Relaxed structures from a DFT study of a 3-layer stack of BN in Ab Bc Ca stacking; sites lettered from the bottom, anions in capitals

They can include metastable forms, forms that only their symmetry keeps from distorting, and reference structures, such as a clean host or a free molecule. Many lattices were held, and may come from another functional.

A free-standing sheet (3 B and 3 N atoms), relaxed in r2SCAN+rVV10:
6
Lattice="2.1632 -1.2489 0 2.1632 1.2489 0 0 0 21" pbc="T T F"
N 0 0 7.219
B 1.442 0 7.221
N 1.442 0 10.5
B 2.884 0 10.5
B 0 0 13.779
N 2.884 0 13.781

A free-standing sheet (3 B and 3 N atoms), relaxed in rev-vdW-DF2:
6
Lattice="2.1726 -1.2544 0 2.1726 1.2544 0 0 0 21" pbc="T T F"
N 0 0 7.226
B 1.448 0 7.227
N 1.448 0 10.5
B 2.897 0 10.5
B 0 0 13.773
N 2.897 0 13.774

A free-standing sheet (3 B and 3 N atoms), relaxed in LDA:
6
Lattice="2.156 -1.2447 0 2.156 1.2447 0 0 0 21" pbc="T T F"
N 0 0 7.271
B 1.437 0 7.273
N 1.437 0 10.499
B 2.875 0 10.5
B 0 0 13.727
N 2.875 0 13.729
